Relaxed structures: Im-3m Fe(100) on Pm-3m TbMg(100)

9 cells of Fe(100) on 5 of TbMg(100), with [010] along [012]; the film is strained by −1.1% and −1.1% in the plane and +1.2% along its normal. The learned potential PET-MAD placed the film on the substrate, for up to three pairs of terminations. DFT then relaxed up to 6 Å on each side of the interface, with the rest of the substrate held and the rest of the film rigid, and the same atoms of each slab alone.

The interface (Fe81Mg20Tb20), relaxed in r2SCAN+rVV10:
121
Lattice="3.7885 7.577 0 -7.577 3.7885 0 0 0 40.32" pbc="T T F"
Mg -1.895 1.894 6.587
Mg -5.683 5.682 6.587
Mg -1.895 5.682 6.587
Mg 1.894 5.682 6.587
Mg -1.895 9.471 6.587
Tb -3.791 3.788 8.541
Tb -0.002 3.788 8.541
Tb -3.791 7.577 8.541
Tb -0.002 7.577 8.541
Tb 3.786 7.577 8.541
Mg -1.893 1.894 10.457
Mg -5.681 5.682 10.457
Mg -1.893 5.682 10.457
Mg 1.896 5.682 10.457
Mg -1.893 9.471 10.457
Tb 0 0 12.337
Tb -3.788 3.789 12.337
Tb 0 3.788 12.337
Tb -3.788 7.577 12.337
Tb 0 7.577 12.337
Mg -1.894 1.894 14.232
Mg -5.683 5.683 14.232
Mg -1.894 5.683 14.232
Mg 1.894 5.683 14.232
Mg -1.894 9.471 14.232
Tb -3.766 3.833 16.102
Tb -0.014 3.754 16.081
Tb -3.755 7.587 16.137
Tb 0.002 7.584 16.082
Tb 3.754 7.551 16.145
Mg 1.788 5.633 17.945
Mg -5.718 5.691 17.889
Mg -1.78 9.527 17.936
Mg -1.975 1.903 17.991
Mg -1.763 5.667 17.974
Tb -3.659 7.619 19.788
Tb -0.017 3.489 19.943
Tb -3.804 4.136 19.883
Tb 3.72 7.51 19.905
Tb -0.019 7.586 20.002
Fe -1.507 1.83 21.812
Fe -2.231 5.93 21.789
Fe -6.164 4.813 21.934
Fe -5.236 7.183 22.013
Fe -1.565 8.539 21.988
Fe -3.933 9.447 22.041
Fe -3.874 3.035 22.141
Fe 0.174 4.878 22.081
Fe 1.536 6.946 22.053
Fe -1.878 3.935 23.27
Fe -4.324 5.216 23.321
Fe 0.523 2.72 23.368
Fe -0.622 6.564 23.443
Fe -3.206 7.656 23.442
Fe 3.223 7.761 23.418
Fe 0.591 8.875 23.434
Fe -2.005 10.331 23.446
Fe 1.9 5.179 23.614
Fe -3.785 3.307 24.834
Fe -1.293 2.063 24.857
Fe -6.3 4.631 24.87
Fe -0.047 4.58 24.892
Fe -2.514 5.809 24.864
Fe -5.068 7.049 24.906
Fe 1.277 7.107 24.937
Fe -1.308 8.384 24.903
Fe -3.786 9.629 24.94
Fe 0.606 2.685 26.336
Fe -1.912 3.936 26.326
Fe -4.411 5.195 26.329
Fe -0.647 6.477 26.342
Fe -3.169 7.714 26.343
Fe 3.162 7.755 26.34
Fe 0.615 9.004 26.336
Fe -1.897 10.281 26.339
Fe 1.882 5.197 26.366
Fe -1.272 2.052 27.79
Fe -3.798 3.314 27.79
Fe -6.323 4.577 27.79
Fe -0.009 4.577 27.79
Fe -2.535 5.84 27.79
Fe -5.061 7.103 27.79
Fe 1.254 7.103 27.79
Fe -1.272 8.366 27.79
Fe -3.798 9.629 27.79
Fe 0.622 2.683 29.235
Fe -1.903 3.946 29.235
Fe -4.429 5.209 29.235
Fe 1.885 5.209 29.235
Fe -0.641 6.472 29.235
Fe -3.166 7.734 29.235
Fe 3.148 7.734 29.235
Fe 0.622 8.997 29.235
Fe -1.903 10.26 29.235
Fe -1.272 2.052 30.68
Fe -3.798 3.314 30.68
Fe -6.323 4.577 30.68
Fe -0.009 4.577 30.68
Fe -2.535 5.84 30.68
Fe -5.061 7.103 30.68
Fe 1.254 7.103 30.68
Fe -1.272 8.366 30.68
Fe -3.798 9.629 30.68
Fe 0.622 2.683 32.124
Fe -1.903 3.946 32.124
Fe -4.429 5.209 32.124
Fe 1.885 5.209 32.124
Fe -0.641 6.472 32.124
Fe -3.166 7.734 32.124
Fe 3.148 7.734 32.124
Fe 0.622 8.997 32.124
Fe -1.903 10.26 32.124
Fe -1.272 2.052 33.569
Fe -3.798 3.314 33.569
Fe -6.323 4.577 33.569
Fe -0.009 4.577 33.569
Fe -2.535 5.84 33.569
Fe -5.061 7.103 33.569
Fe 1.254 7.103 33.569
Fe -1.272 8.366 33.569
Fe -3.798 9.629 33.569

The strained slab of Im-3m Fe(100) alone (Fe81), relaxed in r2SCAN+rVV10:
81
Lattice="3.7885 7.577 0 -7.577 3.7885 0 0 0 25.6" pbc="T T F"
Fe -1.301 2.048 7.019
Fe -3.826 3.31 7.019
Fe -6.352 4.573 7.019
Fe -0.038 4.573 7.019
Fe -2.563 5.836 7.019
Fe -5.089 7.099 7.019
Fe 1.225 7.099 7.019
Fe -1.301 8.362 7.019
Fe -3.826 9.625 7.019
Fe 0.593 2.679 8.421
Fe -1.932 3.942 8.421
Fe -4.458 5.205 8.421
Fe 1.856 5.205 8.421
Fe -0.669 6.468 8.421
Fe -3.195 7.731 8.421
Fe 3.119 7.731 8.421
Fe 0.593 8.993 8.421
Fe -1.932 10.256 8.421
Fe -1.301 2.048 9.896
Fe -3.827 3.311 9.896
Fe -6.352 4.574 9.896
Fe -0.038 4.574 9.896
Fe -2.564 5.836 9.896
Fe -5.089 7.099 9.896
Fe 1.225 7.099 9.896
Fe -1.301 8.362 9.896
Fe -3.826 9.625 9.896
Fe 0.593 2.679 11.349
Fe -1.932 3.942 11.349
Fe -4.458 5.205 11.349
Fe 1.856 5.205 11.349
Fe -0.669 6.468 11.349
Fe -3.195 7.731 11.349
Fe 3.119 7.731 11.349
Fe 0.593 8.993 11.349
Fe -1.932 10.256 11.349
Fe -1.301 2.048 12.8
Fe -3.827 3.311 12.8
Fe -6.352 4.574 12.8
Fe -0.038 4.574 12.8
Fe -2.564 5.836 12.8
Fe -5.089 7.099 12.8
Fe 1.225 7.099 12.8
Fe -1.301 8.362 12.8
Fe -3.826 9.625 12.8
Fe 0.593 2.679 14.245
Fe -1.932 3.942 14.245
Fe -4.458 5.205 14.245
Fe 1.856 5.205 14.245
Fe -0.669 6.468 14.245
Fe -3.195 7.731 14.245
Fe 3.119 7.731 14.245
Fe 0.593 8.993 14.245
Fe -1.932 10.256 14.245
Fe -1.301 2.048 15.689
Fe -3.827 3.311 15.689
Fe -6.352 4.574 15.689
Fe -0.038 4.574 15.689
Fe -2.564 5.836 15.689
Fe -5.089 7.099 15.689
Fe 1.225 7.099 15.689
Fe -1.301 8.362 15.689
Fe -3.826 9.625 15.689
Fe 0.593 2.679 17.134
Fe -1.932 3.942 17.134
Fe -4.458 5.205 17.134
Fe 1.856 5.205 17.134
Fe -0.669 6.468 17.134
Fe -3.195 7.731 17.134
Fe 3.119 7.731 17.134
Fe 0.593 8.993 17.134
Fe -1.932 10.256 17.134
Fe -1.301 2.048 18.578
Fe -3.827 3.311 18.578
Fe -6.352 4.574 18.578
Fe -0.038 4.574 18.578
Fe -2.564 5.836 18.578
Fe -5.089 7.099 18.578
Fe 1.225 7.099 18.578
Fe -1.301 8.362 18.578
Fe -3.826 9.625 18.578

The interface (Fe81Mg20Tb20), relaxed in r2SCAN+rVV10:
121
Lattice="3.7885 7.577 0 -7.577 3.7885 0 0 0 40.32" pbc="T T F"
Tb -0.003 0.002 7.067
Tb -3.791 3.79 7.067
Tb -0.003 3.79 7.067
Tb -3.791 7.579 7.067
Tb -0.003 7.579 7.067
Mg -1.895 1.897 8.906
Mg -5.683 5.685 8.906
Mg -1.895 5.685 8.906
Mg 1.894 5.685 8.906
Mg -1.895 9.474 8.906
Tb -0.004 0.003 10.809
Tb -3.792 3.791 10.809
Tb -0.004 3.791 10.809
Tb -3.792 7.58 10.809
Tb -0.004 7.58 10.809
Mg -1.894 1.894 12.71
Mg -5.683 5.683 12.71
Mg -1.894 5.683 12.71
Mg 1.894 5.683 12.71
Mg -1.894 9.471 12.71
Tb 0 0 14.604
Tb -3.788 3.789 14.604
Tb 0 3.788 14.604
Tb -3.788 7.577 14.604
Tb 0 7.577 14.604
Mg -1.79 1.96 16.534
Mg -2.005 5.625 16.527
Mg 1.96 5.573 16.529
Mg -1.952 9.576 16.533
Mg -5.675 5.686 16.728
Tb 0.005 7.571 17.709
Tb -0.315 3.479 18.862
Tb -3.452 4.131 18.886
Tb -4.113 7.91 18.879
Tb -3.463 11.05 18.865
Mg -1.053 9.321 19.949
Mg -2.052 1.073 19.953
Mg 1.06 5.858 19.971
Mg -1.724 6.537 19.967
Mg -5.684 5.689 20.104
Fe -0.062 1.286 21.673
Fe -2.648 2.818 21.66
Fe -5.059 3.73 21.671
Fe 1.279 3.858 21.674
Fe -1.132 4.776 21.657
Fe -3.723 6.316 21.67
Fe 2.82 6.457 21.658
Fe -2.8 8.726 21.658
Fe 0.009 7.602 21.77
Fe -5.678 5.694 23.133
Fe 0.683 5.71 23.105
Fe -1.874 6.911 23.106
Fe 1.885 8.268 23.11
Fe -0.674 9.47 23.111
Fe -0.612 3.136 23.189
Fe -3.167 4.465 23.185
Fe -4.448 8.207 23.185
Fe -3.118 10.761 23.19
Fe 0.006 1.28 24.61
Fe -2.544 2.537 24.604
Fe -5.05 3.802 24.611
Fe 1.273 3.802 24.608
Fe -1.233 5.066 24.602
Fe -3.783 6.322 24.608
Fe 2.529 6.35 24.603
Fe 0.005 7.589 24.574
Fe -2.52 8.827 24.603
Fe -0.627 3.168 26.049
Fe -3.15 4.435 26.049
Fe -4.417 8.223 26.049
Fe -3.149 10.745 26.049
Fe -5.677 5.696 26.064
Fe 0.644 5.701 26.05
Fe -1.883 6.951 26.051
Fe 1.894 8.228 26.051
Fe -0.633 9.478 26.051
Fe 0.005 1.276 27.502
Fe -2.52 2.538 27.502
Fe -5.046 3.801 27.502
Fe 1.268 3.801 27.502
Fe -1.257 5.064 27.502
Fe -3.783 6.327 27.502
Fe 2.531 6.327 27.502
Fe 0.006 7.59 27.502
Fe -2.52 8.852 27.502
Fe -0.626 3.17 28.947
Fe -3.152 4.433 28.947
Fe -5.677 5.695 28.947
Fe 0.637 5.695 28.947
Fe -1.889 6.958 28.947
Fe -4.414 8.221 28.947
Fe 1.9 8.221 28.947
Fe -0.626 9.484 28.947
Fe -3.152 10.747 28.947
Fe 0.005 1.276 30.391
Fe -2.52 2.538 30.391
Fe -5.046 3.801 30.391
Fe 1.268 3.801 30.391
Fe -1.257 5.064 30.391
Fe -3.783 6.327 30.391
Fe 2.531 6.327 30.391
Fe 0.006 7.59 30.391
Fe -2.52 8.852 30.391
Fe -0.626 3.17 31.836
Fe -3.152 4.433 31.836
Fe -5.677 5.695 31.836
Fe 0.637 5.695 31.836
Fe -1.889 6.958 31.836
Fe -4.414 8.221 31.836
Fe 1.9 8.221 31.836
Fe -0.626 9.484 31.836
Fe -3.152 10.747 31.836
Fe 0.005 1.276 33.281
Fe -2.52 2.538 33.281
Fe -5.046 3.801 33.281
Fe 1.268 3.801 33.281
Fe -1.257 5.064 33.281
Fe -3.783 6.327 33.281
Fe 2.531 6.327 33.281
Fe 0.006 7.59 33.281
Fe -2.52 8.852 33.281
